Relaxed structures from a DFT study of interstitial H in amorphous In-Ga-Zn oxide (In:Ga:Zn = 2:1:3)

They can include metastable forms and reference structures, such as a clean host or a free molecule. Learned potentials proposed many of the starting structures, and made any amorphous part.

A periodic cell (Ga12HIn24O90Zn36, charge +1), relaxed in r2SCAN:
163
Lattice="12.7144 0 0 0 12.7144 0 0 0 12.7144" pbc="T T T"
O 1.758 3.229 0.087
Zn 10.194 11.069 0.114
O 12.155 11.242 0.321
O 9.116 0.04 0.546
O 11.833 1.504 0.659
Zn 12.56 9.289 0.661
Zn 7.932 9.213 0.764
Zn 9.897 1.869 0.936
O 5.846 0.367 1.003
In 3.473 4.104 1.076
O 2.344 5.946 1.057
Zn 10.103 7.426 1.073
O 1.725 9.25 1.103
Zn 5.184 11.329 1.054
O 6.438 7.949 1.208
Ga 0.117 12.709 1.236
O 1.906 0.476 1.252
Zn 0.219 2.988 1.336
O 9.775 9.48 1.305
O 11.738 4.584 1.363
In 7.026 5.935 1.397
Zn 3.897 7.196 1.365
Ga 0.422 5.968 1.454
O 12.04 7.557 1.511
O 7.078 10.686 1.74
O 5.009 5.496 1.837
In 7.595 0.022 2.11
O 8.969 6.071 2.073
O 4.245 10.491 2.55
Zn 2.463 1.405 2.935
O 9.732 2.344 2.851
O 3.597 3.232 2.942
O 6.932 1.821 2.985
In 10.414 4.478 3.013
In 6.027 9.212 3.027
In 2.498 9.363 2.99
O 12.233 12.467 2.959
O 0.951 2.707 3.096
O 4.278 7.877 3.156
O 0.592 5.656 3.316
In 9.279 10.118 3.444
Zn 10.652 0.748 3.479
Zn 12.031 7.864 3.52
O 7.957 8.548 3.521
Ga 4.877 6.135 3.62
O 9.071 12.209 3.579
Zn 5.158 2.245 3.808
In 2.101 4.406 3.93
O 3.935 0.784 3.977
O 1.118 8.303 4.032
Ga 8.087 2.663 4.077
O 10.748 6.385 4.101
O 6.577 6.014 4.177
In 8.605 6.709 4.276
O 10.93 9.261 4.346
O 8.705 4.405 4.386
O 6.161 10.715 4.498
O 2.131 10.867 4.488
In 4.183 11.564 4.453
Zn 12.691 2.495 4.78
O 3.657 5.51 4.78
In 0.343 11.973 4.807
O 11.268 3.701 4.881
O 1.215 1.126 5.327
O 6.195 2.993 5.313
O 11.204 0.38 5.394
In 12.163 5.623 5.496
O 8.67 1.893 5.676
O 1.093 4.25 5.802
O 8.81 10.461 5.785
Zn 6.388 4.83 5.874
In 1.411 9.032 5.938
In 9.161 12.541 5.917
Zn 3.823 6.851 6.163
O 8.867 7.459 6.247
O 3.477 8.706 6.219
Ga 6.935 10.641 6.153
In 9.587 3.84 6.341
In 10.3 8.985 6.317
O 12.636 10.57 6.275
O 0.064 7.359 6.5
O 4.467 11.245 6.478
Zn 6.702 1.691 6.643
O 7.166 12.397 6.835
Ga 1.849 1.565 6.969
O 5.52 6.243 6.972
Zn 11.522 1.075 7.154
O 7.913 4.866 7.195
O 3.051 2.913 7.319
O 11.028 5.119 7.301
O 6.392 9.26 7.268
Ga 2.046 4.421 7.366
Ga 4.549 9.575 7.488
O 2.785 6.074 7.675
In 7.298 7.278 7.652
O 2.266 0.053 7.941
O 10.436 2.648 7.91
Ga 4.022 12.322 7.874
O 9.968 12.69 7.934
O 0.297 1.886 8.003
Ga 12.581 10.371 8.096
O 5.09 1.069 8.151
O 1.263 9.165 8.175
O 10.887 9.585 8.231
In 0.728 6.941 8.445
O 7.652 1.981 8.513
Zn 11.935 3.668 8.623
Zn 10.054 5.945 8.715
Zn 6.701 0.186 8.811
Zn 7.327 3.946 8.805
O 0.862 4.737 8.786
Ga 9.372 1.526 8.858
In 4.527 5.95 8.934
O 4.149 8.265 8.949
Zn 4.081 2.512 9.05
O 4.416 10.881 8.963
O 8.941 7.54 9.142
O 5.425 3.977 9.334
Zn 1.085 0.68 9.421
O 12.441 11.662 9.36
H 4.953 8.339 9.494
O 6.302 6.88 9.579
O 11.636 6.884 9.603
Zn 10.472 11.752 9.582
Zn 2.485 9.174 9.705
O 8.768 4.741 10.002
O 2.423 2.318 10.114
In 10.486 8.637 10.13
O 1.712 7.451 10.27
O 7.257 12.048 10.362
O 10.043 0.926 10.493
O 12.014 3.454 10.688
O 3.435 5.13 10.748
Zn 7.746 10.331 10.688
In 1.423 4.078 10.789
In 7.974 6.618 10.836
Zn 4.202 11.44 10.764
O 9.725 10.525 10.9
O 2.281 10.604 10.972
Zn 0.016 7.361 11.249
Zn 0.39 11.104 11.204
O 0.635 0.488 11.285
Zn 5.244 4.362 11.265
O 4.24 0.526 11.38
Zn 11.712 1.626 11.359
O 12.144 9.155 11.409
Zn 8.347 0.494 11.507
O 7.132 1.998 11.524
Zn 8.062 3.661 11.578
O 7.517 8.704 11.559
Zn 2.602 6.558 11.733
O 9.885 6.746 11.947
In 10.964 4.852 11.98
In 2.437 1.316 12.057
O 6.857 5.242 12.129
O 0.295 5.696 12.118
Zn 5.669 8.527 12.111
O 4.859 10.319 12.198
Ga 5.578 1.439 12.291
O 3.92 7.826 12.296
O 4.67 3.029 12.538
Zn 2.998 9.638 12.504
O 9.59 3.457 12.658

A periodic cell (Ga12HIn24O90Zn36, charge +1), relaxed in HSE06:
163
Lattice="12.7144 0 0 0 12.7144 0 0 0 12.7144" pbc="T T T"
O 1.774 3.226 0.079
Zn 10.2 11.057 0.103
O 12.16 11.241 0.322
O 9.117 0.039 0.535
O 11.848 1.502 0.658
Zn 12.573 9.281 0.661
Zn 7.918 9.221 0.761
Zn 9.913 1.863 0.947
O 5.876 0.368 0.987
In 3.478 4.105 1.079
O 2.344 5.927 1.07
Zn 10.108 7.414 1.065
O 1.731 9.251 1.12
Zn 5.186 11.34 1.056
O 1.897 0.486 1.241
O 6.436 7.957 1.215
Ga 0.116 12.705 1.24
Zn 0.234 2.986 1.336
O 9.76 9.476 1.302
O 11.739 4.58 1.392
In 7.023 5.955 1.383
Zn 3.881 7.187 1.378
Ga 0.421 5.973 1.472
O 12.036 7.557 1.529
O 5.023 5.506 1.843
O 7.078 10.69 1.752
In 7.606 0.02 2.097
O 8.951 6.075 2.083
O 4.247 10.496 2.549
Zn 2.483 1.419 2.916
O 9.756 2.336 2.857
O 3.607 3.258 2.942
O 6.955 1.803 2.989
In 10.421 4.482 3.034
In 6.02 9.223 3.026
In 2.497 9.392 2.995
O 12.25 12.468 2.966
O 0.985 2.731 3.09
O 4.283 7.889 3.157
O 0.607 5.671 3.329
In 9.256 10.111 3.423
Zn 10.649 0.717 3.498
Zn 12.01 7.875 3.542
O 7.941 8.55 3.529
Ga 4.892 6.153 3.619
O 9.066 12.186 3.564
Zn 5.174 2.249 3.808
In 2.12 4.433 3.926
O 3.95 0.788 3.959
O 1.087 8.375 4.025
Ga 8.118 2.648 4.061
O 10.741 6.377 4.127
O 6.582 6.02 4.191
In 8.596 6.711 4.268
O 8.715 4.393 4.376
O 10.867 9.249 4.377
In 4.184 11.579 4.449
O 6.133 10.711 4.497
O 2.157 10.901 4.46
Zn 0.019 2.529 4.768
O 3.661 5.54 4.768
In 0.366 11.973 4.801
O 11.278 3.701 4.883
O 1.198 1.121 5.334
O 6.198 2.991 5.315
O 11.192 0.333 5.4
In 12.171 5.606 5.503
O 8.691 1.886 5.661
O 1.111 4.233 5.789
O 8.75 10.486 5.791
Zn 6.413 4.832 5.867
In 1.413 8.998 5.949
In 9.151 12.537 5.921
Zn 3.831 6.843 6.189
O 8.809 7.457 6.247
O 3.465 8.702 6.246
Ga 6.874 10.676 6.16
In 9.594 3.838 6.334
In 10.173 9.01 6.313
O 12.708 10.574 6.262
O 0.209 7.261 6.492
O 4.498 11.249 6.479
Zn 6.73 1.702 6.631
O 7.158 12.421 6.828
Ga 1.841 1.562 6.966
O 5.538 6.244 6.986
Zn 11.51 1.074 7.136
O 7.928 4.838 7.181
O 3.04 2.901 7.321
O 11.021 5.121 7.294
O 6.379 9.285 7.29
Ga 2.049 4.414 7.36
Ga 4.534 9.573 7.505
O 2.821 6.037 7.698
In 7.269 7.307 7.667
O 2.261 0.051 7.926
O 10.438 2.65 7.9
Ga 4.011 12.312 7.872
O 9.953 12.696 7.929
O 0.288 1.875 7.994
Ga 12.574 10.361 8.066
O 5.07 1.046 8.188
O 1.234 9.142 8.184
O 10.882 9.572 8.171
O 7.656 1.987 8.504
In 0.746 6.921 8.459
Zn 11.942 3.661 8.622
Zn 10.038 5.946 8.711
Zn 6.703 0.207 8.815
Ga 9.373 1.535 8.845
Zn 7.325 3.953 8.798
O 0.873 4.728 8.786
In 4.546 5.938 8.939
Zn 4.076 2.513 9.043
O 4.149 8.252 8.959
O 4.344 10.865 8.965
O 8.938 7.562 9.144
O 5.422 3.982 9.341
O 12.429 11.629 9.349
Zn 1.082 0.673 9.405
H 4.951 8.318 9.499
O 6.308 6.883 9.584
O 11.632 6.903 9.574
Zn 10.474 11.784 9.586
Zn 2.471 9.166 9.699
O 8.748 4.756 9.993
O 2.42 2.316 10.12
In 10.507 8.66 10.078
O 1.695 7.444 10.283
O 7.275 12.041 10.346
O 10.039 0.938 10.48
O 12.029 3.468 10.694
Zn 7.766 10.32 10.663
In 1.435 4.071 10.787
O 3.434 5.128 10.755
In 7.988 6.626 10.833
Zn 4.171 11.444 10.774
O 9.736 10.516 10.873
O 2.267 10.585 10.984
Zn 12.701 7.34 11.237
Zn 0.383 11.097 11.197
O 0.625 0.486 11.262
Zn 5.251 4.37 11.271
O 4.22 0.528 11.419
Zn 11.709 1.639 11.359
O 12.116 9.136 11.42
Zn 8.334 0.506 11.5
O 7.12 2.011 11.518
Zn 8.074 3.671 11.587
O 7.508 8.704 11.56
Zn 2.609 6.56 11.732
In 2.41 1.312 12.049
In 10.983 4.836 12.011
O 9.886 6.693 11.961
O 6.874 5.258 12.131
O 0.29 5.694 12.14
Zn 5.66 8.542 12.127
O 4.85 10.329 12.201
Ga 5.571 1.453 12.298
O 3.915 7.827 12.313
Zn 2.996 9.634 12.512
O 4.695 3.053 12.561
O 9.62 3.424 12.626

A periodic cell (Ga12In24O90Zn36), relaxed in r2SCAN:
162
Lattice="12.7144 0 0 0 12.7144 0 0 0 12.7144" pbc="T T T"
O 1.762 3.233 0.085
Zn 10.175 11.057 0.115
O 12.14 11.248 0.317
O 9.114 0.041 0.555
O 11.841 1.51 0.651
Zn 7.869 9.212 0.707
Zn 12.551 9.294 0.662
Zn 9.904 1.863 0.949
O 5.822 0.371 1.026
Zn 5.184 11.319 1.025
In 3.476 4.123 1.068
O 2.343 5.963 1.108
Zn 10.088 7.443 1.093
O 1.711 9.289 1.098
O 6.376 7.954 1.153
Ga 0.108 12.709 1.237
O 1.896 0.481 1.259
Zn 0.224 2.994 1.336
Zn 3.976 7.22 1.345
O 9.716 9.473 1.288
O 11.739 4.585 1.388
In 7.018 5.96 1.389
Ga 0.412 5.986 1.486
O 12.028 7.578 1.537
O 7.079 10.691 1.724
O 5.01 5.501 1.851
In 7.579 0.037 2.114
O 8.958 6.077 2.079
O 4.233 10.499 2.533
Zn 2.46 1.407 2.943
O 9.723 2.344 2.858
O 3.597 3.24 2.936
O 6.919 1.841 2.986
In 10.401 4.476 3.02
In 6.006 9.222 3.003
In 2.487 9.373 2.985
O 12.221 12.478 2.961
O 0.957 2.718 3.095
O 4.268 7.885 3.162
O 0.588 5.673 3.346
In 9.193 10.13 3.439
Zn 10.636 0.752 3.503
Zn 11.991 7.908 3.548
O 7.917 8.523 3.501
Ga 4.867 6.146 3.635
O 9.049 12.223 3.575
Zn 5.147 2.255 3.814
In 2.106 4.418 3.927
O 3.924 0.795 4.006
O 1.077 8.364 4.036
Ga 8.053 2.682 4.101
O 10.738 6.396 4.104
O 6.566 6.005 4.184
In 8.589 6.703 4.284
O 10.861 9.294 4.349
O 8.705 4.414 4.389
O 6.186 10.763 4.438
O 2.145 10.889 4.481
In 4.188 11.562 4.455
Zn 12.7 2.513 4.785
O 3.643 5.532 4.796
In 0.334 11.961 4.801
O 11.265 3.702 4.881
O 1.194 1.118 5.32
O 6.201 3.017 5.31
O 11.178 0.347 5.405
In 12.171 5.626 5.485
O 8.666 1.907 5.684
O 1.094 4.228 5.795
O 8.721 10.484 5.778
Zn 6.357 4.855 5.908
In 9.121 12.544 5.926
In 1.442 9.02 5.967
Zn 3.821 6.887 6.187
O 3.507 8.75 6.244
Ga 6.796 10.702 6.173
O 8.856 7.452 6.251
In 10.202 9.04 6.315
O 12.664 10.563 6.272
In 9.586 3.845 6.35
O 0.132 7.321 6.489
O 4.603 11.213 6.47
Zn 6.682 1.736 6.678
O 7.149 12.444 6.848
Ga 1.853 1.548 6.956
O 5.511 6.281 6.976
Zn 11.513 1.056 7.157
O 7.913 4.865 7.192
O 3.048 2.903 7.292
O 11.036 5.121 7.295
O 6.422 9.264 7.291
Ga 2.065 4.424 7.351
O 2.773 6.078 7.676
In 7.294 7.289 7.67
Ga 4.587 9.475 7.671
Ga 4.08 12.321 7.821
O 2.311 0.033 7.907
O 10.452 2.646 7.908
O 9.937 12.708 7.943
O 0.304 1.847 8.001
O 5.097 1.111 8.12
Ga 12.576 10.367 8.09
O 1.228 9.146 8.205
O 10.86 9.622 8.207
In 0.742 6.929 8.449
O 7.641 2.033 8.543
Zn 11.948 3.656 8.62
Zn 10.066 5.949 8.71
Zn 6.685 0.223 8.832
Zn 7.28 4.032 8.829
O 0.872 4.711 8.777
Ga 9.358 1.558 8.865
Zn 4.085 2.558 9.022
In 4.489 6.162 9.012
O 4.147 8.282 9.04
O 4.532 10.961 8.966
O 8.972 7.552 9.144
O 5.375 4.029 9.32
Zn 1.121 0.652 9.406
O 12.432 11.664 9.35
O 6.43 6.694 9.553
O 11.637 6.893 9.594
Zn 10.462 11.775 9.582
Zn 2.534 9.085 9.711
O 8.821 4.719 10.014
O 2.436 2.308 10.105
In 10.496 8.665 10.1
O 1.673 7.405 10.301
O 7.298 12.068 10.349
O 10.051 0.948 10.494
Zn 7.737 10.332 10.64
O 12.036 3.458 10.695
In 1.448 4.078 10.778
O 3.417 5.151 10.801
Zn 4.166 11.434 10.75
In 8.034 6.601 10.852
O 9.719 10.534 10.892
O 2.268 10.574 10.936
Zn 5.241 4.382 11.239
Zn 0.392 11.089 11.19
O 0.647 0.478 11.272
Zn 11.73 1.626 11.35
Zn 12.691 7.353 11.257
O 4.234 0.512 11.415
O 12.126 9.159 11.414
Zn 8.362 0.498 11.514
O 7.488 8.703 11.506
O 7.134 1.989 11.552
Zn 8.067 3.652 11.581
Zn 2.54 6.552 11.799
Zn 5.612 8.51 11.903
In 10.971 4.838 11.995
O 9.905 6.734 11.975
In 2.434 1.319 12.059
O 6.872 5.23 12.138
O 0.285 5.707 12.159
O 4.849 10.314 12.176
Ga 5.57 1.446 12.308
O 3.891 7.825 12.284
O 4.677 3.047 12.534
Zn 2.988 9.637 12.489
O 9.595 3.448 12.668

A periodic cell (Ga12HIn24O90Zn36, charge -1), relaxed in r2SCAN:
163
Lattice="12.7144 0 0 0 12.7144 0 0 0 12.7144" pbc="T T T"
O 1.68 3.131 0.088
Zn 10.073 11.069 0.095
O 11.986 11.32 0.192
O 9.062 0.041 0.559
Zn 4.791 7.455 0.577
Zn 7.757 9.166 0.587
O 11.847 1.421 0.682
O 2.977 8.045 0.729
Zn 12.495 9.371 0.717
O 5.859 0.196 0.893
Zn 5.246 11.108 0.884
Zn 9.933 1.833 0.991
In 3.431 4.132 0.951
Zn 10.093 7.438 1.097
O 1.902 0.488 1.244
O 9.645 9.431 1.224
Ga 0.166 12.562 1.243
O 6.51 7.856 1.342
Zn 0.214 2.897 1.361
O 11.687 4.508 1.368
O 1.397 10.169 1.361
O 4.931 5.634 1.602
In 7.078 5.8 1.553
Ga 0.295 5.908 1.602
O 12.039 7.586 1.57
O 7.098 10.611 1.72
O 2.104 5.539 1.77
O 9.061 6.044 2.107
In 7.533 12.689 2.117
O 4.264 10.43 2.446
In 2.566 9.105 2.768
Zn 2.51 1.461 2.889
O 6.947 1.828 2.94
O 9.792 2.346 2.891
O 3.628 3.226 2.851
O 12.232 12.401 2.957
O 0.961 2.728 3.12
In 6.037 9.202 3.095
In 10.545 4.528 3.157
Ga 4.765 6.192 3.385
In 9.231 10.104 3.361
Zn 10.682 0.71 3.501
O 0.158 5.535 3.508
O 4.372 7.978 3.529
O 9.061 12.196 3.542
Zn 12.026 7.847 3.608
In 2.045 4.55 3.743
O 7.939 8.545 3.661
Zn 5.132 2.273 3.762
O 6.553 5.854 3.831
O 3.937 0.757 3.97
Ga 8.144 2.642 4.03
O 1.194 8.159 3.983
O 10.657 6.457 4.287
In 8.554 6.672 4.293
O 10.928 9.34 4.303
O 8.723 4.391 4.409
O 6.191 10.839 4.429
In 4.137 11.501 4.374
O 2.164 10.718 4.478
O 3.672 5.506 4.672
Zn 0.067 2.56 4.828
In 0.401 11.9 4.761
O 11.261 3.65 5.019
O 1.203 1.075 5.328
O 6.167 3 5.28
O 11.2 0.287 5.406
In 12.167 5.62 5.595
O 8.662 1.888 5.663
O 1.153 4.251 5.77
Zn 6.364 4.846 5.758
O 8.726 10.492 5.798
In 1.506 9.004 5.872
In 9.142 12.535 5.917
Zn 3.881 6.921 5.958
Ga 6.799 10.742 6.161
O 8.896 7.461 6.258
In 10.235 9.061 6.253
O 0.003 10.506 6.254
In 9.565 3.832 6.395
O 3.496 8.701 6.445
O 0.226 7.316 6.525
O 4.582 11.229 6.456
Zn 6.704 1.735 6.621
O 5.608 6.367 6.803
Ga 1.883 1.562 6.933
O 7.152 12.47 6.857
Zn 11.526 1.08 7.118
O 7.854 4.846 7.155
O 3.087 2.905 7.29
Ga 2.117 4.437 7.317
O 6.436 9.317 7.322
O 11.037 5.111 7.378
O 2.889 6.082 7.629
In 7.383 7.35 7.637
Ga 4.6 9.551 7.692
Ga 4.102 12.36 7.81
O 9.938 0.008 7.935
O 2.334 0.067 7.921
O 10.477 2.647 7.932
O 0.323 1.882 7.97
Ga 12.612 10.325 8.069
O 5.109 1.149 8.154
O 10.898 9.575 8.169
O 1.268 9.123 8.272
O 7.656 2.075 8.522
In 0.838 6.939 8.484
Zn 12.011 3.667 8.633
Zn 6.704 0.273 8.844
Zn 7.25 4.04 8.822
O 0.97 4.736 8.797
Zn 10.102 5.934 8.801
In 4.637 6.202 8.769
Ga 9.37 1.562 8.871
Zn 4.073 2.58 9.041
O 4.514 10.994 8.979
O 9.019 7.541 9.195
O 4.279 8.363 9.217
O 12.438 11.649 9.302
Zn 1.122 0.694 9.381
O 5.281 4.184 9.394
O 6.468 6.82 9.491
O 11.722 6.886 9.624
Zn 10.481 11.787 9.562
Zn 2.504 9.083 9.792
O 8.754 4.741 9.998
O 2.46 2.383 10.126
In 10.568 8.66 10.088
O 7.344 12.065 10.316
O 1.831 7.329 10.383
O 10.071 0.936 10.488
Zn 7.789 10.325 10.588
O 12.056 3.502 10.707
O 9.743 10.507 10.845
Zn 4.088 11.384 10.786
In 1.464 4.128 10.88
In 8.029 6.609 10.898
Zn 5.413 8.508 10.869
O 2.201 10.581 10.98
O 0.642 0.503 11.216
Zn 0.317 11.133 11.173
Zn 0.05 7.338 11.277
O 4.21 0.467 11.374
Zn 11.725 1.649 11.402
Zn 5.215 4.463 11.363
O 7.374 8.709 11.416
O 12.171 9.124 11.445
Zn 8.375 0.514 11.51
O 7.108 1.962 11.457
Zn 8.052 3.62 11.575
O 3.303 5.096 11.574
H 4.909 7.105 11.662
In 2.428 1.305 12.049
In 10.977 4.814 12.036
O 9.928 6.697 11.982
O 4.726 10.04 12.067
O 6.945 5.208 12.2
Zn 2.463 6.712 12.17
Ga 5.573 1.381 12.268
O 0.376 5.749 12.264
O 4.738 2.972 12.55
O 9.638 3.313 12.545
Zn 2.733 9.851 12.698

A periodic cell (Ga12HIn24O90Zn36, charge -1), relaxed in HSE06:
163
Lattice="12.7144 0 0 0 12.7144 0 0 0 12.7144" pbc="T T T"
O 1.69 3.128 0.085
Zn 10.085 11.059 0.072
O 11.995 11.317 0.191
O 9.064 0.033 0.543
Zn 4.774 7.446 0.615
Zn 7.734 9.17 0.581
O 11.864 1.416 0.679
O 2.962 8.033 0.727
Zn 12.509 9.364 0.712
O 5.89 0.206 0.883
Zn 5.246 11.128 0.898
Zn 9.951 1.818 0.98
In 3.433 4.132 0.956
Zn 10.098 7.43 1.082
O 1.897 0.495 1.232
O 9.631 9.428 1.207
Ga 0.172 12.555 1.244
Zn 0.226 2.895 1.365
O 11.688 4.509 1.394
O 6.505 7.861 1.351
O 1.404 10.165 1.362
O 4.944 5.63 1.619
In 7.079 5.822 1.551
Ga 0.295 5.913 1.613
O 12.035 7.585 1.581
O 7.096 10.615 1.73
O 2.094 5.519 1.77
O 9.05 6.056 2.117
In 7.548 12.687 2.103
O 4.267 10.439 2.451
O 3.637 3.237 2.85
In 2.572 9.129 2.772
Zn 2.533 1.475 2.865
O 9.838 2.313 2.883
O 6.973 1.801 2.974
O 12.265 12.386 2.963
O 0.984 2.746 3.118
In 6.039 9.213 3.1
In 10.558 4.548 3.172
In 9.228 10.089 3.318
Ga 4.779 6.206 3.394
Zn 10.691 0.652 3.509
O 0.171 5.558 3.522
O 4.381 7.989 3.495
O 9.063 12.161 3.519
Zn 12.023 7.852 3.621
In 2.055 4.562 3.738
O 7.939 8.552 3.663
Zn 5.14 2.275 3.79
O 6.563 5.867 3.843
O 3.942 0.751 3.954
Ga 8.235 2.603 3.982
O 1.186 8.208 3.975
O 10.651 6.447 4.308
In 8.551 6.676 4.281
O 10.882 9.325 4.317
O 8.734 4.365 4.377
O 6.169 10.825 4.443
In 4.145 11.511 4.376
O 2.192 10.728 4.475
O 3.661 5.534 4.659
Zn 0.095 2.59 4.819
In 0.438 11.905 4.76
O 11.267 3.658 5.013
O 1.184 1.078 5.341
O 6.083 3.001 5.34
O 11.186 0.253 5.411
O 8.671 1.88 5.644
In 12.176 5.615 5.601
O 1.164 4.25 5.768
Zn 6.377 4.839 5.757
O 8.683 10.514 5.827
In 1.52 8.998 5.868
In 9.134 12.53 5.927
Zn 3.879 6.9 5.995
In 10.144 9.069 6.237
O 0.066 10.519 6.24
Ga 6.758 10.768 6.178
O 8.846 7.459 6.251
In 9.57 3.834 6.377
O 0.318 7.264 6.514
O 3.493 8.694 6.457
O 4.599 11.238 6.466
Zn 6.724 1.745 6.608
O 5.62 6.371 6.82
Ga 1.874 1.564 6.937
O 7.145 12.493 6.854
Zn 11.515 1.083 7.104
O 7.869 4.819 7.132
O 3.068 2.902 7.303
Ga 2.114 4.438 7.322
O 11.031 5.114 7.367
O 6.426 9.338 7.352
In 7.36 7.38 7.645
O 2.915 6.056 7.655
Ga 4.588 9.538 7.708
Ga 4.085 12.348 7.823
O 9.926 0.023 7.932
O 2.322 0.067 7.908
O 10.473 2.656 7.916
O 0.312 1.88 7.966
Ga 12.611 10.318 8.038
O 10.902 9.56 8.106
O 5.081 1.12 8.207
O 1.251 9.11 8.272
O 7.658 2.082 8.516
In 0.846 6.936 8.486
Zn 12.013 3.668 8.63
Zn 6.709 0.294 8.845
Zn 7.253 4.054 8.812
O 0.972 4.739 8.803
Zn 10.09 5.941 8.792
In 4.659 6.196 8.776
Ga 9.37 1.579 8.859
Zn 4.07 2.586 9.043
O 4.43 10.964 8.983
O 9.02 7.564 9.197
O 4.283 8.34 9.231
O 12.427 11.617 9.293
Zn 1.12 0.692 9.368
O 5.279 4.195 9.407
O 6.489 6.805 9.485
O 11.715 6.907 9.589
Zn 10.486 11.821 9.56
Zn 2.495 9.079 9.784
O 8.743 4.751 9.992
In 10.587 8.685 10.03
O 2.453 2.385 10.134
O 7.339 12.057 10.306
O 1.803 7.331 10.385
O 10.063 0.952 10.476
Zn 7.809 10.317 10.555
O 12.064 3.514 10.715
O 9.752 10.506 10.811
Zn 4.07 11.393 10.799
In 1.468 4.122 10.885
In 8.042 6.614 10.893
Zn 5.402 8.514 10.894
O 2.194 10.563 10.991
O 0.636 0.499 11.196
Zn 0.317 11.121 11.163
Zn 0.012 7.32 11.259
O 4.191 0.47 11.42
Zn 11.726 1.655 11.398
Zn 5.219 4.481 11.377
O 7.37 8.712 11.408
O 12.138 9.108 11.448
Zn 8.356 0.518 11.499
O 7.102 1.976 11.462
Zn 8.063 3.632 11.589
O 3.292 5.092 11.586
H 4.911 7.091 11.678
In 2.403 1.302 12.042
O 9.927 6.648 11.991
In 10.99 4.799 12.063
O 4.724 10.055 12.079
O 6.964 5.227 12.21
Zn 2.446 6.711 12.157
Ga 5.567 1.399 12.277
O 0.361 5.75 12.275
O 9.655 3.302 12.54
O 4.758 2.997 12.57
Zn 2.742 9.841 12.704

A periodic cell (Ga12In24O90Zn36), relaxed in r2SCAN:
162
Lattice="12.7144 0 0 0 12.7144 0 0 0 12.7144" pbc="T T T"
O 1.762 3.239 0.069
Zn 10.098 11.072 0.142
O 12.02 11.332 0.251
O 3.056 7.904 0.358
O 9.068 0.043 0.596
Zn 7.777 9.156 0.631
O 11.847 1.494 0.692
Zn 12.501 9.362 0.725
O 5.836 0.189 0.949
Zn 5.239 11.091 0.882
Zn 9.92 1.848 1.012
In 3.478 4.07 1.142
Zn 4.66 7.473 1.097
Zn 10.097 7.435 1.153
O 1.872 0.574 1.29
Zn 0.258 2.959 1.343
O 6.527 7.791 1.288
O 9.659 9.436 1.271
O 1.483 10.038 1.296
Ga 0.132 12.658 1.258
O 11.716 4.557 1.38
In 7.101 5.768 1.539
Ga 0.355 5.934 1.595
O 12.055 7.588 1.578
O 7.065 10.6 1.728
O 2.166 5.535 1.824
O 5.007 5.513 1.762
O 9.042 6.017 2.143
In 7.532 12.674 2.149
O 4.28 10.46 2.499
O 9.759 2.344 2.908
In 2.533 9.258 2.885
Zn 2.465 1.471 3.009
O 6.913 1.786 3.011
O 3.616 3.232 3.028
O 12.219 12.433 2.972
O 0.947 2.794 3.127
In 10.496 4.524 3.147
In 6.07 9.218 3.113
O 4.372 7.912 3.163
In 9.289 10.075 3.42
Zn 10.65 0.718 3.526
O 0.173 5.644 3.525
Ga 4.793 6.142 3.546
Zn 12.067 7.789 3.635
O 7.959 8.525 3.633
O 9.058 12.164 3.574
In 2.014 4.609 3.825
Zn 5.126 2.248 3.885
O 3.916 0.755 4.046
O 1.229 8.184 4.04
Ga 8.112 2.623 4.078
O 6.521 5.915 4.106
O 10.611 6.43 4.306
O 8.692 4.367 4.43
In 8.521 6.663 4.38
O 10.96 9.271 4.351
In 4.162 11.514 4.442
O 2.151 10.766 4.497
O 6.184 10.771 4.514
Zn 0.041 2.57 4.828
O 3.625 5.567 4.791
In 0.374 11.934 4.788
O 11.239 3.657 5.007
O 1.206 1.109 5.321
O 11.189 0.306 5.422
O 6.172 2.992 5.366
In 12.105 5.615 5.616
O 8.65 1.853 5.699
O 1.105 4.28 5.801
O 8.769 10.442 5.823
Zn 6.341 4.833 5.91
In 1.479 9.025 5.931
In 9.148 12.501 5.948
Zn 3.864 6.858 6.195
Ga 6.872 10.657 6.213
O 8.81 7.46 6.337
In 10.261 8.962 6.3
O 12.687 10.55 6.269
In 9.547 3.809 6.402
O 3.511 8.696 6.396
O 0.06 7.377 6.529
O 4.51 11.201 6.5
Zn 6.693 1.687 6.675
O 7.159 12.398 6.896
Ga 1.867 1.565 6.951
Zn 11.518 1.071 7.145
O 5.543 6.275 7.076
O 7.877 4.846 7.224
O 3.058 2.92 7.306
Ga 2.07 4.441 7.35
O 10.992 5.105 7.4
O 6.405 9.28 7.381
O 2.803 6.088 7.718
Ga 4.562 9.555 7.701
In 7.288 7.314 7.759
Ga 4.077 12.354 7.836
O 2.313 0.069 7.942
O 0.309 1.878 7.99
O 10.45 2.63 7.951
O 9.954 12.691 7.963
O 5.111 1.128 8.136
Ga 12.571 10.356 8.081
O 1.24 9.152 8.206
O 10.884 9.552 8.211
In 0.701 6.945 8.467
O 7.648 2.007 8.562
Zn 11.955 3.662 8.652
Zn 7.26 3.961 8.839
O 0.889 4.732 8.797
Zn 10.011 5.902 8.816
Zn 6.674 0.198 8.859
Ga 9.362 1.522 8.888
Zn 4.091 2.568 9.026
O 4.572 11.016 9.011
In 4.462 6.113 9.059
O 8.917 7.518 9.236
O 4.189 8.395 9.249
O 12.434 11.655 9.343
Zn 1.111 0.689 9.407
O 5.367 4.074 9.393
Zn 10.484 11.787 9.613
O 11.619 6.859 9.671
O 6.27 6.931 9.781
Zn 2.426 9.129 9.754
O 8.714 4.751 10.033
O 2.469 2.365 10.123
In 10.504 8.649 10.119
O 1.681 7.399 10.285
O 7.308 12.096 10.394
O 10.055 0.938 10.524
O 12.05 3.513 10.735
Zn 5.497 8.657 10.728
Zn 7.799 10.377 10.675
In 1.472 4.114 10.813
Zn 4.073 11.404 10.799
O 9.744 10.519 10.893
O 3.468 5.25 10.953
In 7.988 6.606 10.973
O 2.195 10.61 10.97
Zn 0.316 11.146 11.214
O 0.636 0.531 11.253
Zn 5.252 4.342 11.345
Zn 12.706 7.347 11.312
O 4.197 0.469 11.431
Zn 11.709 1.664 11.407
O 7.397 8.743 11.466
O 12.123 9.136 11.469
Zn 8.359 0.546 11.557
O 7.082 1.992 11.558
Zn 8.067 3.625 11.595
Zn 2.507 6.622 11.871
O 9.898 6.694 12.038
O 4.763 10.017 12.04
In 2.425 1.34 12.075
In 10.986 4.832 12.055
O 6.897 5.175 12.223
Ga 5.55 1.375 12.331
O 0.47 5.763 12.259
O 4.645 2.971 12.578
O 9.635 3.35 12.593
Zn 2.78 9.757 12.62
